Relaxed structures from a DFT study of an O vacancy near the interface of amorphous HfO2 on amorphous InGaZnO4

They can include metastable forms and reference structures, such as a clean host or a free molecule. Learned potentials proposed many of the starting structures, and made any amorphous part.

A reaction's end (Ga20H2Hf40In20O159Zn20, charge +2), relaxed in r2SCAN:
261
Lattice="11 0 0 0 11 0 0 0 26.3517" pbc="T T T"
O 7.871 0.974 0.067
O 5.995 8.35 0.054
In 1.674 9.289 0.231
O 5.174 0.042 0.446
O 4.292 5.704 0.411
O 3.394 8.257 0.673
Ga 0.877 4.283 0.756
O 10.305 5.493 0.785
In 9.491 2.12 0.937
Zn 5.248 1.973 1.039
O 0.197 7.904 1.099
O 7.571 9.712 1.528
Zn 6.978 7.49 1.557
O 7.163 5.393 1.683
In 4.83 9.537 1.826
O 0.737 10.264 1.846
In 1.883 1.011 1.943
In 9.673 9.549 1.859
O 0.791 2.83 2.045
O 1.813 5.361 1.991
Zn 7.264 0.537 2.099
O 3.667 2.118 2.213
Ga 8.983 5.468 2.219
O 8.798 7.421 2.248
In 3.623 6.568 2.251
O 6.653 2.38 2.366
Ga 0.655 6.775 2.489
O 9.265 0.765 2.621
O 9.223 3.616 2.66
O 5.358 7.714 2.761
O 3.198 10.419 2.841
Zn 2.935 3.72 2.94
Zn 6.177 4.174 2.884
O 1.985 7.816 3.144
O 4.493 4.852 3.448
O 5.835 10.828 3.407
O 10.443 5.906 3.604
Ga 1.606 9.599 3.592
Zn 4.225 0.901 3.742
In 0.1 3.838 3.823
Zn 8.124 2.446 3.891
O 10.33 9.264 3.917
O 1.218 0.593 4.098
O 7.67 5.974 4.516
In 9.123 7.582 4.504
In 10.186 0.354 4.602
O 1.991 4.006 4.617
In 5.799 7.184 4.746
O 3.682 6.815 4.933
Ga 6.832 10.37 4.857
O 6.741 3.273 5.04
O 7.302 8.646 4.971
O 8.16 0.688 5.214
O 10.193 2.616 5.209
O 3.728 1.716 5.403
O 2.059 9.419 5.448
In 3.658 4.807 5.567
Ga 7.263 4.81 5.89
In 2.014 0.608 6.104
Zn 5.41 2.158 6.091
Ga 3.005 7.998 6.126
O 5.978 0.083 6.343
O 5.643 5.612 6.316
O 9.932 7.503 6.455
O 10.956 10.737 6.498
O 4.764 8.463 6.709
Zn 0.394 8.791 6.767
Ga 10.639 3.045 6.953
Ga 7.738 0.979 7.084
O 0.082 4.758 7.432
O 8.341 4.891 7.389
O 1.834 7.422 7.406
Ga 4.876 10.13 7.482
O 0.999 1.911 7.625
O 3.294 4.486 7.591
Ga 9.772 6.092 7.575
O 6.466 2.247 7.712
Zn 5.559 6.963 7.73
O 3.145 10.72 7.714
O 9.192 2.162 7.769
Zn 1.751 5.6 8.091
O 8.462 10.592 8.06
In 10.399 0.391 8.451
O 7.209 7.268 8.682
O 0.6 9.541 8.83
In 7.813 3.461 8.923
O 5.75 10.398 9.058
Zn 2.045 2.256 9.168
Ga 4.213 4.516 9.273
O 4.535 6.42 9.27
O 10.27 6.676 9.318
In 7.577 9.188 9.254
Ga 2.381 9.984 9.258
Zn 5.524 1.388 9.439
O 3.951 2.66 9.551
O 6.118 4.458 10.04
O 3.661 8.884 9.973
O 2.411 5.393 10.12
Ga 10.909 8.33 10.058
O 2.183 0.45 10.303
O 7.201 1.949 10.284
O 10.1 0.937 10.425
In 6.358 6.583 10.541
Ga 3.171 7.134 10.533
O 9.04 3.962 10.583
O 9.293 9.046 10.605
Ga 9.655 5.685 10.761
O 1.367 2.737 10.963
O 1.407 7.912 11.065
O 6.516 8.776 11.103
Ga 4.936 9.845 11.062
O 5.105 0.666 11.318
In 8.315 0.631 11.37
Zn 0.663 0.622 11.553
In 3.425 1.817 11.571
Ga 1.734 4.397 11.635
O 8.209 6.425 11.611
Zn 6.778 3.326 11.701
O 0.011 5.201 11.908
O 4.578 6.738 11.888
O 3.541 3.902 12.121
In 9.878 3.223 12.43
In 8.597 8.444 12.541
O 0.333 9.986 12.596
O 4.221 9.402 12.734
O 7.951 2.165 12.905
Ga 4.502 5.205 12.872
Ga 1.083 8.351 12.943
O 8.182 10.514 13.08
O 10.816 1.579 13.222
O 6.233 4.518 13.183
O 10.417 7.496 13.344
O 2.721 1.035 13.365
O 2.028 6.715 13.436
Zn 5.52 8.205 13.373
O 1.241 3.949 13.577
Zn 7.807 5.798 13.663
O 7.221 7.609 13.811
O 9.399 4.602 13.999
Zn 10.277 10.739 13.955
Hf 0.243 5.737 14.092
Zn 3.331 10.321 14.129
Hf 1.475 2.152 14.442
Hf 7.501 0.996 14.655
O 4.265 5.488 14.707
O 1.897 8.878 14.741
O 5.716 2.283 15.097
Hf 3.008 7.122 15.232
O 4.725 8.195 15.24
Hf 5.708 4.253 15.372
O 9.046 10.916 15.468
O 0.749 0.369 15.563
O 7.346 5.318 15.739
O 6.151 10.874 15.724
O 8.491 2.394 15.755
O 1.667 5.651 15.813
O 2.931 2.627 15.855
O 0.14 2.865 15.899
O 10.224 6.054 15.896
O 3.488 10.688 16.071
Hf 9.273 4.287 16.195
Hf 4.557 1.303 16.526
Hf 10.097 1.221 16.62
Hf 5.748 9.102 16.68
Hf 1.377 9.758 16.674
O 7.49 8.191 16.75
O 2.448 7.854 17.125
O 10.85 8.331 17.051
O 5.436 4.349 17.334
Hf 0.633 6.458 17.396
Hf 1.804 3.395 17.459
O 10.893 4.333 17.666
Hf 6.856 6.208 17.754
O 5.141 7.384 17.86
Hf 9.048 8.922 17.93
O 10.457 10.65 17.872
O 8.356 4.691 17.959
O 5.885 1.47 18.067
O 9.372 2.048 18.349
O 3.525 2.32 18.282
O 2.287 10.267 18.343
O 1.091 1.91 18.514
O 2.116 5.206 18.531
O 5.086 9.883 18.531
O 7.945 10.489 18.551
O 8.137 7.296 18.941
Hf 3.526 8.459 19.003
Hf 5.341 3.248 19.129
O 10.602 6.149 19.219
Hf 9.761 3.891 19.33
H 6.199 5.356 19.381
Hf 2.573 0.888 19.619
Hf 6.257 0.135 19.726
Hf 9.586 0.5 19.668
O 1.617 7.825 19.655
O 9.923 8.951 19.883
O 6.988 2.837 20.15
Hf 1.322 5.792 20.331
O 4.672 1.354 20.397
O 0.47 0.253 20.591
O 0.464 4.004 20.631
Hf 9.269 6.989 20.607
O 2.999 9.95 20.608
O 4.29 4.032 20.7
O 8.756 4.997 20.699
O 4.129 7.469 20.656
O 8.019 0.201 20.943
O 9.612 2.32 20.857
H 6.633 5.637 20.921
Hf 0.781 9.183 21.009
O 2.327 2.044 21.338
O 5.957 9.798 21.398
O 0.063 7.084 21.672
O 6.411 5.369 21.842
Hf 0.411 2.232 21.868
Hf 7.782 3.524 21.87
Hf 4.332 5.758 21.856
O 7.966 7.722 21.927
O 2.309 5.862 22.067
Hf 4.185 2.325 22.293
Hf 4.124 9.261 22.27
Hf 7.896 9.742 22.398
O 10.052 9.574 22.486
O 2.017 8.691 22.563
O 4.088 0.241 22.809
O 6.236 2.569 22.89
O 5.006 7.369 23.132
O 4.079 4.251 23.245
O 8.393 5.106 23.254
O 0.626 0.777 23.423
O 8.852 2.609 23.396
O 0.461 3.361 23.529
Hf 1.336 7.018 23.488
Hf 7.129 6.72 23.597
O 8.475 0.002 24.019
O 7.181 8.75 24.07
O 3.277 2.072 24.267
Hf 9.741 4.201 24.437
Hf 10.373 10.391 24.363
O 6.109 0.292 24.54
O 10.817 6.032 24.469
O 3.889 9.272 24.488
Hf 7.296 1.952 24.64
O 2.799 6.399 24.671
O 5.765 5.716 24.812
Hf 4.124 0.229 24.888
O 0.54 8.589 24.868
Hf 1.237 1.964 25.017
Hf 4.024 4.264 25.25
Hf 4.457 7.39 25.35
O 8.234 6.56 25.408
O 5.538 2.97 25.735
O 8.248 3.531 25.732
Hf 7.238 9.973 25.782
O 10.796 0.706 25.89
Hf 10.026 7.234 25.906
O 9.271 9.242 25.919
O 10.785 3.195 25.982
O 2.261 3.634 26.03
O 2.378 0.373 26.118
Zn 6.967 4.944 26.175

A reaction's end (Ga20H2Hf40In20O159Zn20, charge +2), relaxed in r2SCAN:
261
Lattice="11 0 0 0 11 0 0 0 26.3517" pbc="T T T"
O 7.869 1.022 0.053
O 5.978 8.411 0.064
In 1.66 9.329 0.224
O 4.272 5.75 0.444
O 5.164 0.09 0.466
O 3.37 8.291 0.698
Ga 0.863 4.309 0.75
O 10.318 5.551 0.83
In 9.502 2.146 0.932
Zn 5.237 2.025 1.032
O 0.168 7.957 1.095
Zn 6.972 7.522 1.547
O 7.584 9.749 1.52
O 7.16 5.427 1.671
In 4.819 9.568 1.833
O 0.725 10.299 1.85
In 9.669 9.571 1.868
In 1.878 1.039 1.957
O 0.745 2.836 2.025
O 1.802 5.369 2
Zn 7.256 0.572 2.088
O 3.658 2.148 2.223
Ga 8.969 5.5 2.241
In 3.6 6.606 2.282
O 8.778 7.454 2.285
O 6.634 2.409 2.371
Ga 0.621 6.785 2.46
O 9.249 0.805 2.632
O 9.207 3.645 2.66
Zn 6.168 4.208 2.849
O 5.354 7.742 2.766
Zn 2.934 3.759 2.93
O 3.188 10.44 2.857
O 1.946 7.826 3.143
O 5.836 10.851 3.407
O 4.498 4.872 3.456
O 10.435 5.927 3.619
Ga 1.587 9.613 3.592
Zn 4.225 0.928 3.744
In 0.091 3.857 3.817
Zn 8.114 2.463 3.883
O 10.329 9.289 3.928
O 1.211 0.612 4.109
O 7.668 5.974 4.521
In 9.12 7.599 4.516
In 10.18 0.377 4.608
O 1.987 4.013 4.612
In 5.798 7.182 4.741
O 3.673 6.819 4.92
Ga 6.827 10.376 4.856
O 7.293 8.65 4.984
O 6.751 3.259 5.07
O 8.158 0.683 5.228
O 10.191 2.631 5.208
O 3.729 1.726 5.416
O 2.05 9.424 5.449
In 3.658 4.805 5.565
Ga 7.261 4.809 5.895
In 2.015 0.612 6.106
Zn 5.413 2.156 6.103
Ga 2.997 7.998 6.117
O 5.637 5.613 6.314
O 5.975 0.076 6.351
O 9.92 7.51 6.47
O 10.952 10.741 6.506
O 4.754 8.453 6.712
Zn 0.389 8.793 6.765
Ga 10.637 3.047 6.953
Ga 7.738 0.971 7.09
O 0.077 4.759 7.437
O 8.335 4.885 7.399
O 1.83 7.42 7.402
Ga 4.872 10.12 7.482
O 0.998 1.914 7.629
O 3.295 4.486 7.593
Ga 9.763 6.09 7.579
O 6.464 2.231 7.733
Zn 5.55 6.957 7.732
O 3.143 10.715 7.716
O 9.194 2.156 7.771
Zn 1.751 5.598 8.083
O 8.458 10.593 8.087
In 10.401 0.39 8.455
O 7.21 7.248 8.679
O 0.594 9.53 8.839
In 7.816 3.446 8.932
O 5.742 10.372 9.067
Zn 2.043 2.245 9.173
Ga 4.208 4.5 9.279
O 4.546 6.399 9.284
O 10.27 6.666 9.325
In 7.58 9.164 9.254
Ga 2.378 9.964 9.252
Zn 5.533 1.375 9.441
O 3.951 2.644 9.55
O 3.654 8.854 9.959
O 6.122 4.43 10.064
O 2.421 5.371 10.128
Ga 10.909 8.318 10.065
O 2.189 0.429 10.304
O 7.212 1.926 10.295
O 10.111 0.924 10.436
In 6.369 6.552 10.539
Ga 3.177 7.11 10.545
O 9.062 3.937 10.578
O 9.29 9.028 10.618
Ga 9.67 5.66 10.762
O 1.372 2.72 10.971
Ga 4.937 9.829 11.031
O 1.406 7.882 11.071
O 6.512 8.745 11.102
O 5.113 0.648 11.319
In 8.324 0.594 11.366
Zn 0.674 0.59 11.557
In 3.43 1.796 11.566
Ga 1.746 4.38 11.646
O 8.218 6.389 11.614
Zn 6.774 3.286 11.721
O 0.019 5.179 11.916
O 4.59 6.689 11.91
O 3.55 3.873 12.134
In 9.895 3.19 12.42
In 8.597 8.408 12.551
O 0.346 9.954 12.597
O 4.207 9.365 12.691
O 7.964 2.127 12.909
Ga 4.527 5.153 12.901
Ga 1.085 8.312 12.944
O 8.198 10.481 13.083
O 10.829 1.551 13.23
O 6.24 4.456 13.232
Zn 5.506 8.152 13.309
O 2.737 1.012 13.364
O 2.03 6.665 13.435
O 10.418 7.466 13.362
O 1.248 3.919 13.58
Zn 7.807 5.746 13.652
O 7.205 7.563 13.799
Zn 10.284 10.71 13.949
O 9.414 4.559 14.008
Hf 0.239 5.699 14.102
Zn 3.333 10.279 14.089
Hf 1.492 2.125 14.44
Hf 7.52 0.969 14.651
O 4.271 5.429 14.745
O 1.907 8.832 14.727
O 5.725 2.259 15.15
Hf 3.009 7.065 15.225
O 4.72 8.156 15.19
O 0.769 0.345 15.55
Hf 5.699 4.215 15.462
O 9.058 10.881 15.47
O 8.508 2.362 15.748
O 7.362 5.291 15.719
O 6.154 10.826 15.679
O 1.661 5.601 15.816
O 2.948 2.598 15.864
O 0.159 2.846 15.909
O 10.222 6.008 15.919
O 3.492 10.635 16.032
Hf 9.301 4.234 16.216
Hf 4.547 1.236 16.525
Hf 10.114 1.19 16.622
Hf 5.774 9.048 16.6
Hf 1.4 9.725 16.639
O 7.547 8.121 16.662
O 10.895 8.291 17.007
O 2.485 7.798 17.118
Hf 0.637 6.415 17.411
Hf 1.785 3.347 17.471
O 5.535 4.348 17.458
Hf 6.993 6.275 17.61
O 10.864 4.263 17.725
O 5.237 7.299 17.763
O 10.49 10.602 17.838
Hf 9.1 8.9 17.884
O 8.363 4.694 17.961
O 5.91 1.373 18.062
O 9.328 1.968 18.329
O 3.519 2.223 18.271
O 2.308 10.217 18.311
O 5.088 9.777 18.444
O 1.074 1.833 18.483
O 2.113 5.152 18.533
O 7.937 10.403 18.492
O 8.199 7.301 18.893
Hf 3.531 8.386 18.973
Hf 5.361 3.073 19.159
O 10.629 6.182 19.218
Hf 9.691 3.8 19.379
H 5.896 6.112 19.519
Hf 2.55 0.812 19.595
O 1.629 7.806 19.642
Hf 9.627 0.419 19.661
H 6.482 5.664 19.708
Hf 6.251 10.963 19.687
O 9.944 8.979 19.857
O 7.107 3.137 20.081
Hf 1.331 5.767 20.339
O 4.795 1.328 20.4
O 4.152 7.265 20.495
O 0.57 0.181 20.55
O 0.435 3.998 20.632
Hf 9.277 6.999 20.617
O 3.078 9.886 20.569
O 4.392 4.002 20.708
O 8.799 5.033 20.714
O 9.754 2.157 20.782
O 7.988 0.172 20.868
Hf 0.802 9.141 20.994
O 2.369 2.031 21.275
O 5.936 9.742 21.369
O 0.066 7.105 21.672
Hf 0.459 2.208 21.84
Hf 7.565 3.836 21.933
Hf 4.386 5.748 21.883
O 7.971 7.785 21.904
O 6.351 5.439 22.083
O 2.305 5.862 22.078
Hf 4.181 2.333 22.31
Hf 4.112 9.302 22.319
Hf 7.898 9.779 22.39
O 10.037 9.616 22.465
O 2.04 8.691 22.555
O 4.101 0.25 22.822
O 6.178 2.579 22.886
O 4.927 7.452 23.13
O 8.494 5.298 23.248
O 8.759 2.753 23.288
O 4.013 4.236 23.264
O 0.648 0.778 23.414
O 0.455 3.349 23.504
Hf 1.354 7.013 23.493
Hf 7.1 6.776 23.586
O 8.483 0.083 23.988
O 7.148 8.818 24.052
O 3.242 2.057 24.258
Hf 10.372 10.418 24.347
Hf 9.746 4.211 24.373
O 6.102 0.323 24.549
O 10.845 6.042 24.496
O 3.837 9.322 24.541
Hf 7.303 1.978 24.594
O 2.798 6.405 24.7
O 5.739 5.794 24.844
Hf 4.118 0.269 24.925
O 0.54 8.619 24.852
Hf 1.231 1.993 25.014
Hf 4.01 4.322 25.268
O 8.207 6.631 25.446
Hf 4.434 7.437 25.38
O 5.514 3.009 25.726
O 8.239 3.571 25.67
Hf 7.242 10.015 25.781
O 10.78 0.747 25.87
Hf 10.019 7.261 25.893
O 9.265 9.282 25.886
O 10.769 3.251 25.961
O 2.257 3.651 26.037
O 2.364 0.412 26.146
Zn 6.992 4.998 26.153

A reaction's end (Ga20H2Hf40In20O159Zn20, charge +2), relaxed in r2SCAN:
261
Lattice="11 0 0 0 11 0 0 0 26.3517" pbc="T T T"
O 7.897 1.068 0.023
O 6.052 8.404 0.059
In 1.696 9.341 0.246
O 4.333 5.749 0.432
O 5.172 0.102 0.462
Ga 0.81 4.346 0.729
O 3.42 8.3 0.674
In 9.55 2.14 0.943
O 10.326 5.604 0.873
Zn 5.218 2.046 1.023
O 0.186 7.981 1.112
O 7.604 9.8 1.504
Zn 6.961 7.516 1.58
O 7.156 5.438 1.671
In 4.826 9.593 1.834
O 0.722 10.317 1.849
In 1.869 1.057 1.949
In 9.672 9.582 1.878
O 0.695 2.835 1.979
O 1.807 5.374 1.98
Zn 7.254 0.612 2.06
O 3.641 2.167 2.215
Ga 8.96 5.523 2.249
In 3.613 6.619 2.246
O 6.635 2.434 2.342
O 8.771 7.48 2.279
Ga 0.629 6.789 2.468
O 9.25 0.829 2.647
O 9.203 3.671 2.662
O 5.351 7.769 2.769
O 3.185 10.455 2.844
Zn 2.937 3.795 2.898
Zn 6.189 4.217 2.913
O 1.965 7.842 3.122
O 4.496 4.896 3.445
O 5.835 10.88 3.391
O 10.436 5.95 3.632
Ga 1.592 9.625 3.593
Zn 4.214 0.944 3.737
In 0.087 3.867 3.806
Zn 8.129 2.457 3.871
O 10.338 9.303 3.93
O 1.219 0.626 4.109
O 7.665 6.004 4.503
In 9.125 7.619 4.523
In 10.19 0.391 4.616
O 1.984 4.022 4.581
In 5.787 7.216 4.749
Ga 6.836 10.404 4.832
O 3.666 6.83 4.925
O 6.74 3.299 5.011
O 7.298 8.677 4.967
O 8.165 0.709 5.22
O 10.197 2.642 5.205
O 3.722 1.743 5.407
O 2.057 9.435 5.448
In 3.652 4.816 5.547
Ga 7.263 4.831 5.871
In 2.02 0.623 6.114
Zn 5.413 2.179 6.077
Ga 3.001 8.011 6.125
O 5.972 0.109 6.312
O 5.64 5.626 6.299
O 9.927 7.533 6.475
O 10.964 10.753 6.509
O 4.769 8.473 6.687
Zn 0.403 8.809 6.779
Ga 10.636 3.058 6.952
Ga 7.735 0.989 7.086
O 0.083 4.774 7.418
O 8.339 4.903 7.371
O 1.84 7.431 7.414
Ga 4.892 10.143 7.455
O 0.999 1.929 7.633
O 3.295 4.465 7.569
Ga 9.77 6.102 7.572
O 6.462 2.26 7.695
Zn 5.567 6.972 7.715
O 3.157 10.713 7.722
O 9.192 2.177 7.773
Zn 1.759 5.597 8.071
O 8.47 10.61 8.066
In 10.407 0.403 8.457
O 7.203 7.266 8.686
O 0.631 9.556 8.846
In 7.787 3.478 8.901
O 5.77 10.403 9.019
Zn 2.035 2.271 9.184
Ga 4.211 4.523 9.25
O 4.5 6.444 9.221
In 7.566 9.192 9.235
O 10.264 6.67 9.318
Ga 2.42 9.999 9.285
Zn 5.49 1.344 9.446
O 3.949 2.658 9.576
O 6.097 4.486 10.011
Ga 10.917 8.326 10.04
O 2.42 5.355 10.097
O 3.658 8.915 10.104
O 2.178 0.471 10.309
O 7.147 1.973 10.265
O 10.087 0.948 10.431
In 6.323 6.603 10.545
Ga 3.162 7.114 10.514
O 9.019 3.967 10.571
O 9.299 9.04 10.576
Ga 9.65 5.685 10.765
O 1.332 2.737 10.976
O 1.397 7.862 11.052
O 6.542 8.765 11.103
Ga 4.95 9.769 11.235
In 8.272 0.644 11.319
O 5.079 0.603 11.353
Zn 0.656 0.599 11.552
In 3.425 1.818 11.584
Ga 1.735 4.394 11.625
O 8.191 6.409 11.615
Zn 6.775 3.359 11.679
O 4.542 6.722 11.829
O 0.023 5.195 11.897
O 3.51 3.895 12.18
In 9.898 3.195 12.377
In 8.568 8.427 12.487
O 0.353 9.95 12.585
O 7.92 2.156 12.87
Ga 4.472 5.246 12.868
Ga 1.08 8.301 12.93
O 4.361 9.361 12.966
O 8.094 10.493 12.995
O 10.771 1.536 13.208
O 6.212 4.53 13.159
O 2.661 1.011 13.344
O 10.412 7.469 13.329
O 2.06 6.702 13.449
O 1.191 3.906 13.609
Zn 7.829 5.772 13.661
Zn 5.648 8.337 13.833
O 7.316 7.599 13.883
Zn 10.216 10.685 13.891
O 9.418 4.561 13.96
Hf 0.273 5.73 14.086
Zn 3.259 10.333 14.161
Hf 1.412 2.103 14.449
Hf 7.401 0.952 14.567
O 4.311 5.537 14.709
O 1.898 8.842 14.766
O 5.626 2.226 15.037
Hf 5.706 4.207 15.32
Hf 3.051 7.155 15.296
O 8.921 10.835 15.353
O 0.637 0.297 15.521
O 4.819 8.152 15.644
O 8.399 2.322 15.686
O 7.389 5.185 15.704
O 6.074 10.793 15.712
O 1.716 5.681 15.831
O 2.861 2.613 15.851
O 0.04 2.767 15.911
O 10.249 5.971 15.882
Hf 9.326 4.173 16.108
O 3.288 10.762 16.072
Hf 9.951 1.099 16.529
Hf 4.486 1.258 16.499
Hf 1.312 9.732 16.677
O 7.579 7.835 16.83
Hf 6.053 9.168 16.969
O 10.831 8.233 17.082
O 2.449 7.856 17.195
O 5.432 4.321 17.285
Hf 0.624 6.392 17.422
Hf 1.802 3.359 17.49
O 10.936 4.319 17.646
Hf 7.04 5.965 17.764
O 10.376 10.553 17.785
O 8.431 4.506 17.901
O 5.862 1.453 18.008
Hf 9.051 8.666 18.089
O 5.317 7.343 18.217
O 9.318 1.891 18.292
O 3.492 2.292 18.263
O 7.587 10.076 18.281
O 2.163 10.286 18.37
O 4.957 9.939 18.544
O 2.127 5.157 18.572
O 1.021 1.995 18.675
Hf 5.3 3.202 19.093
O 8.174 7.066 19.118
Hf 3.392 8.58 19.056
H 5.458 7.352 19.189
Hf 9.878 3.663 19.284
O 10.602 6.164 19.295
H 6.27 5.064 19.368
Hf 9.81 0.369 19.648
Hf 6.278 0.231 19.71
Hf 2.569 0.868 19.687
O 1.598 7.818 19.742
O 9.941 9.072 19.907
O 6.873 2.513 20.173
O 4.575 1.313 20.371
Hf 1.346 5.787 20.367
O 8.67 4.686 20.483
O 0.6 0.178 20.638
O 4.218 7.516 20.618
O 3.017 9.952 20.623
O 8.114 0.06 20.698
O 0.41 4.049 20.721
O 4.382 4.009 20.723
O 9.781 2.118 20.75
Hf 9.217 6.597 20.885
Hf 0.716 9.127 21.104
O 2.307 2.102 21.341
O 5.967 9.938 21.43
Hf 7.477 3.631 21.751
Hf 4.486 5.795 21.84
O 0.071 7.051 21.756
O 7.929 7.827 21.814
Hf 0.412 2.259 21.901
O 6.441 5.339 22.13
O 2.411 5.919 22.05
Hf 4.132 2.36 22.319
Hf 4.149 9.302 22.299
Hf 7.903 9.776 22.324
O 10.082 9.589 22.521
O 2.062 8.698 22.6
O 4.032 0.278 22.838
O 8.844 5.568 22.823
O 6.132 2.497 22.891
O 5.023 7.455 23.121
O 8.704 2.887 23.194
O 4.066 4.296 23.24
O 0.621 0.822 23.449
O 0.391 3.413 23.537
Hf 7.21 6.763 23.55
Hf 1.438 7.005 23.507
O 8.502 0.144 23.93
O 7.246 8.8 24.044
O 3.235 2.135 24.285
Hf 9.652 4.406 24.332
Hf 10.367 10.439 24.372
Hf 7.33 1.988 24.549
O 3.92 9.322 24.519
O 6.103 0.335 24.559
O 0.007 6.034 24.595
O 2.895 6.377 24.695
O 5.831 5.848 24.839
Hf 4.107 0.29 24.905
O 0.572 8.634 24.879
Hf 1.18 2.061 25.024
Hf 3.951 4.359 25.236
O 8.423 6.401 25.226
Hf 4.528 7.448 25.348
O 8.159 3.647 25.528
O 5.499 3.094 25.761
Hf 7.244 10.036 25.769
O 10.773 0.786 25.902
O 10.681 3.328 25.926
Hf 10.089 7.287 25.886
O 9.262 9.273 25.868
O 2.209 3.697 26.028
O 2.361 0.421 26.129
Zn 6.796 4.849 26.228
